Relaxed surfaces of Ta3NbSe2 (P4mm)

Miller indices refer to the conventional cell with roughly a = 3.4 Å, c = 10.3 Å. A slab's termination, or an adsorbate's site, needn't be the most stable one. Unless it was free, the lattice is the bulk crystal's, which may come from another functional.

A (001) slab (1 Nb, 2 Se and 3 Ta atoms), relaxed in RPBE with the first 3 atoms held:
6
Lattice="3.3722 0 0 0 3.3722 0 0 0 22.1687" pbc="T T F"
Se 0 0 6.147
Nb 1.686 1.686 7.374
Ta 0 0 9.054
Ta 1.686 1.686 10.623
Ta 0 0 12.266
Se 1.686 1.686 13.547

A (001) slab with H added as an adsorbate (1 H, 4 Nb, 8 Se and 12 Ta atoms), relaxed in RPBE with the first 12 atoms held:
25
Lattice="6.7445 0 0 0 6.7445 0 0 0 22.1687" pbc="T T F"
Se 0 0 6.147
Se 3.372 0 6.147
Se 0 3.372 6.147
Se 3.372 3.372 6.147
Nb 1.686 1.686 7.374
Nb 5.058 1.686 7.374
Nb 1.686 5.058 7.374
Nb 5.058 5.058 7.374
Ta 0 0 9.054
Ta 3.372 0 9.054
Ta 0 3.372 9.054
Ta 3.372 3.372 9.054
Ta 1.679 1.679 10.628
Ta 5.066 1.679 10.628
Ta 1.679 5.066 10.628
Ta 5.066 5.066 10.628
Ta 3.372 3.372 12.21
Ta 3.372 0 12.282
Ta 0 3.372 12.282
Ta 0 0 12.457
Se 1.719 1.719 13.543
Se 5.025 1.719 13.543
Se 1.719 5.025 13.543
Se 5.025 5.025 13.543
H 0 0 14.27

A (001) slab with H added as an adsorbate (1 H, 4 Nb, 8 Se and 12 Ta atoms), relaxed in RPBE with the first 12 atoms held:
25
Lattice="6.7445 0 0 0 6.7445 0 0 0 22.1687" pbc="T T F"
Se 1.686 1.686 6.149
Se 5.058 1.686 6.149
Se 1.686 5.058 6.149
Se 5.058 5.058 6.149
Ta 0 0 7.428
Ta 3.372 0 7.428
Ta 0 3.372 7.428
Ta 3.372 3.372 7.428
Ta 1.686 1.686 9.075
Ta 5.058 1.686 9.075
Ta 1.686 5.058 9.075
Ta 5.058 5.058 9.075
Ta 0.006 0.006 10.65
Ta 3.366 0.006 10.65
Ta 0.006 3.366 10.65
Ta 3.366 3.366 10.65
Nb 5.058 1.686 12.339
Nb 1.686 5.058 12.339
Nb 5.058 5.058 12.268
Nb 1.686 1.686 12.494
Se 3.398 3.398 13.55
Se 6.719 3.398 13.55
Se 3.398 6.719 13.55
Se 6.719 6.719 13.55
H 1.686 1.686 14.302
